Relaxed point defects in CeFeGe2 (P-1)

Each is one defect in a periodic cell, named by the atoms that it adds and removes. Nearby atoms may have rearranged, and its site needn't be the most stable one. Unless it was free, the lattice is the bulk crystal's, which may come from another functional.

One Fe vacancy (Ce16Fe15Ge32, net moment 2.4 μB), relaxed in r2SCAN:
63
Lattice="-0.0108 6.6757 8.2446 -8.5902 2.0705 -8.2734 -0.0072 -10.8726 8.2913" pbc="T T T"
Ce -7.526 2.147 -6.551
Ge -7.406 0.127 -4.103
Ge -5.528 1.972 -4.098
Fe -7.653 -2.006 -3.076
Ce -5.369 -0.1 -1.744
Ge -7.528 2.136 -0.812
Ge -7.546 6.517 -0.769
Ge -7.535 -6.663 -0.749
Ge -7.538 -2.291 -0.728
Ge -3.226 -2.261 -0.738
Ge -3.257 2.137 -0.732
Ge -5.355 -2.166 0.755
Ge -5.405 2.223 0.755
Ce -7.543 4.451 1.736
Ce -3.249 4.47 1.737
Ce -7.543 -4.343 1.774
Ce -3.225 -4.315 1.764
Ce -7.538 0.059 1.776
Ce -3.239 0.091 1.763
Fe -5.275 6.381 3.049
Fe -5.29 -6.811 3.112
Fe -5.254 -2.421 3.109
Fe -0.897 -2.328 3.121
Fe -5.298 1.991 3.115
Fe -0.955 1.999 3.086
Ge -3.171 -6.382 4.131
Ge -5.469 -4.562 4.124
Ge -1.158 -4.485 4.133
Ge -7.454 -2.024 4.117
Ge -3.124 -1.977 4.102
Ge -5.405 -0.159 4.146
Ge -7.48 2.414 4.122
Ge -3.152 2.414 4.099
Ge -5.471 4.269 4.131
Ge -1.166 4.261 4.106
Ge -7.456 -6.57 4.188
Ge -1.034 -0.1 4.181
Fe -7.62 0.255 5.135
Fe -3.341 4.674 5.148
Fe -3.421 -8.498 5.21
Fe -7.646 -4.174 5.162
Fe -3.362 -4.11 5.163
Fe -3.25 0.286 5.164
Ce -5.4 -6.576 6.528
Ce -1.078 -6.572 6.504
Ce -5.365 -2.21 6.486
Ce -1.075 -2.182 6.509
Ce -5.358 2.175 6.478
Ce -1.032 2.194 6.464
Ge -3.25 -4.352 7.521
Ge -3.227 0.037 7.521
Ge -1.079 -8.629 9.016
Ge -5.368 -4.248 8.997
Ge -1.068 -4.245 9.026
Ge -5.363 0.13 8.999
Ge -1.03 0.133 8.997
Ge -1.067 4.528 9.001
Ce -3.244 -2.011 10.019
Fe -1.007 -4.462 11.381
Fe -0.998 -0.081 11.351
Ge -3.19 -4.057 12.401
Ge -1.194 -2.199 12.427
Ce -1.078 -4.291 14.756
